Relaxed point defects in Ti2GaC (P63/mmc)

Each is one defect in a periodic cell, named by the atoms that it adds and removes. Nearby atoms may have rearranged, and its site needn't be the most stable one. Unless it was free, the lattice is the bulk crystal's, which may come from another functional.

Ge in place of one C atom (C23Ga24GeTi48), relaxed in r2SCAN:
96
Lattice="-9.2041 -5.314 0 9.2041 -5.314 0 0 0 13.3574" pbc="T T T"
C -1.55 -7.943 0
C 1.55 -7.943 0
C -6.104 -5.314 0
C -3.068 -5.314 0
C 0 -5.314 0
C 3.068 -5.314 0
C 6.104 -5.314 0
C -4.602 -2.657 0
C -1.55 -2.685 0
C 1.55 -2.685 0
C 4.602 -2.657 0
Ge 0 0 0
Ti -3.085 -7.069 1.146
Ti 0 -7.079 1.142
Ti 3.085 -7.069 1.146
Ti -1.54 -4.451 1.146
Ti 1.54 -4.451 1.146
Ti -4.579 -4.422 1.146
Ti 4.579 -4.422 1.146
Ti -3.073 -1.774 1.142
Ti 3.073 -1.774 1.142
Ti -7.491 -4.325 1.255
Ti 7.491 -4.325 1.255
Ti 0 -1.978 1.255
Ga -4.618 -6.191 3.342
Ga -1.534 -6.218 3.342
Ga 1.534 -6.218 3.342
Ga 4.618 -6.191 3.342
Ga -3.052 -3.534 3.342
Ga 3.052 -3.534 3.342
Ga 0 -8.833 3.352
Ga 0 -3.641 3.38
Ga -6.05 -3.493 3.38
Ga 6.05 -3.493 3.38
Ga -1.554 -0.897 3.352
Ga 1.554 -0.897 3.352
Ti -3.068 -7.081 5.539
Ti 0 -7.085 5.541
Ti 3.068 -7.081 5.539
Ti -7.67 -4.428 5.526
Ti -4.599 -4.43 5.539
Ti -1.537 -4.431 5.539
Ti 1.537 -4.431 5.539
Ti 4.599 -4.43 5.539
Ti 7.67 -4.428 5.526
Ti -3.069 -1.772 5.541
Ti 0 -1.771 5.526
Ti 3.069 -1.772 5.541
C -1.533 -7.973 6.679
C 1.533 -7.973 6.679
C -6.139 -5.314 6.679
C -3.068 -5.314 6.679
C 0 -5.314 6.679
C 3.068 -5.314 6.679
C 6.139 -5.314 6.679
C -4.602 -2.657 6.679
C -1.533 -2.655 6.679
C 1.533 -2.655 6.679
C 4.602 -2.657 6.679
C 0 0 6.679
Ti 0 -8.857 7.831
Ti -4.599 -6.198 7.818
Ti -1.537 -6.197 7.818
Ti 1.537 -6.197 7.818
Ti 4.599 -6.198 7.818
Ti -6.136 -3.542 7.816
Ti -3.068 -3.547 7.818
Ti 0 -3.543 7.816
Ti 3.068 -3.547 7.818
Ti 6.136 -3.542 7.816
Ti -1.534 -0.886 7.831
Ti 1.534 -0.886 7.831
Ga -3.052 -7.094 10.016
Ga 3.052 -7.094 10.016
Ga 0 -6.987 9.977
Ga -7.65 -4.417 10.006
Ga -4.618 -4.437 10.016
Ga -1.534 -4.41 10.016
Ga 1.534 -4.41 10.016
Ga 4.618 -4.437 10.016
Ga 7.65 -4.417 10.006
Ga -3.154 -1.821 9.977
Ga 0 -1.795 10.006
Ga 3.154 -1.821 9.977
Ti 0 -8.65 12.103
Ti -1.713 -0.989 12.103
Ti 1.713 -0.989 12.103
Ti -4.579 -6.206 12.211
Ti -1.54 -6.177 12.211
Ti 1.54 -6.177 12.211
Ti 4.579 -6.206 12.211
Ti -3.085 -3.559 12.211
Ti 3.085 -3.559 12.211
Ti -6.131 -3.54 12.216
Ti 0 -3.549 12.216
Ti 6.131 -3.54 12.216
